Relaxed structures: GaAs0.6875P0.3125/Al0.3125Ga0.6875As0.6875P0.3125 on GaAs(110)

Each layer is strained to the substrate's lattice, and an alloy is one quasirandom cell.

A superlattice of the two layers (Al10As44Ga54P20), relaxed in r2SCAN:
128
Lattice="7.9917 0 0 0 11.302 0 0 0 31.4064" pbc="T T T"
Ga 0 5.693 0.923
Ga 4.046 11.251 0.948
As 2 4.271 0.981
As 5.991 4.272 0.962
Ga 3.995 5.701 0.957
As 1.998 9.872 0.966
P 5.993 9.865 0.98
Ga 7.941 11.254 0.975
As 4.001 1.373 2.931
Ga 2 2.802 2.938
Ga 5.991 2.808 2.931
As 7.985 7.112 2.925
As 7.986 1.375 2.968
As 4.002 7.112 2.97
Ga 1.996 8.523 3.001
Ga 5.995 8.555 2.969
As 1.997 4.237 4.919
As 5.992 4.238 4.908
Ga 7.985 5.654 4.888
P 1.997 9.898 4.931
P 5.993 9.899 4.933
Ga 3.997 11.223 4.906
Ga 4.001 5.678 4.961
Ga 7.989 11.249 4.97
Ga 2.043 8.469 6.826
As 4.002 1.388 6.858
P 7.982 1.379 6.869
Ga 1.947 2.757 6.87
Ga 6.04 2.769 6.858
P 4.003 7.101 6.861
As 7.984 7.103 6.85
Ga 5.949 8.504 6.867
As 1.997 4.245 8.814
As 5.993 4.245 8.813
Ga 0 5.668 8.827
Ga 3.995 5.692 8.777
As 1.997 9.894 8.815
P 5.992 9.89 8.814
Ga 4.042 11.257 8.826
Ga 7.944 11.279 8.783
As 4.003 1.384 10.801
As 7.983 1.383 10.795
Ga 2.002 2.806 10.791
Ga 5.989 2.818 10.801
As 4.004 7.101 10.796
As 7.983 7.103 10.808
Ga 1.994 8.514 10.834
Ga 5.997 8.551 10.791
As 2 4.24 12.771
As 5.991 4.241 12.779
Ga 4.002 5.684 12.803
Ga 7.986 5.653 12.774
P 1.999 9.896 12.76
P 5.992 9.896 12.757
Ga 3.997 11.223 12.76
Ga 7.989 11.247 12.793
As 4.003 1.377 14.725
P 7.984 1.372 14.699
Ga 1.947 2.754 14.717
Ga 6.044 2.764 14.721
P 4.002 7.11 14.698
As 7.988 7.113 14.73
Ga 2.046 8.482 14.663
Ga 5.949 8.509 14.694
Ga 3.999 5.677 16.6
P 6.004 9.881 16.648
Al 7.945 11.288 16.62
As 1.99 4.254 16.651
As 6 4.253 16.673
Ga 7.988 5.69 16.721
As 1.989 9.887 16.667
Ga 4.045 11.249 16.701
As 7.973 1.43 18.611
Ga 2.004 2.834 18.637
As 4.01 7.065 18.616
Al 1.952 8.415 18.623
Ga 6.039 8.465 18.572
As 4.017 1.428 18.654
Al 5.994 2.888 18.701
P 7.977 7.063 18.66
As 1.993 4.286 20.609
P 6 4.291 20.619
Ga 4.046 5.665 20.64
Ga 7.943 5.695 20.624
As 1.988 9.855 20.593
As 6.004 9.854 20.597
Ga 3.997 11.268 20.603
Al 7.99 11.288 20.584
Ga 6 2.874 22.523
As 4.013 1.417 22.567
As 7.973 1.418 22.553
Ga 1.992 2.822 22.568
P 4.009 7.076 22.561
P 7.979 7.079 22.572
Ga 1.998 8.394 22.557
Al 5.994 8.433 22.601
As 1.991 4.28 24.521
As 6.001 4.28 24.523
Ga 3.998 5.685 24.481
Ga 7.989 5.72 24.523
As 1.991 9.866 24.521
P 6.005 9.859 24.517
Ga 4.049 11.246 24.529
Al 7.942 11.261 24.517
As 4.015 1.42 26.49
As 7.975 1.421 26.49
Ga 2.001 2.83 26.488
Al 5.996 2.881 26.534
As 4.009 7.075 26.493
P 7.978 7.074 26.484
Al 1.955 8.424 26.496
Ga 6.037 8.469 26.453
Ga 7.943 5.695 28.443
As 1.992 4.283 28.46
P 6.002 4.288 28.452
Ga 4.047 5.659 28.5
As 1.987 9.857 28.47
As 6.005 9.856 28.477
Ga 3.997 11.269 28.452
Al 7.991 11.288 28.467
As 4.014 1.427 30.403
As 7.973 1.428 30.428
Ga 1.996 2.826 30.424
Ga 5.996 2.88 30.364
P 4.011 7.067 30.428
P 7.977 7.067 30.395
Ga 1.997 8.38 30.426
Al 5.996 8.426 30.477
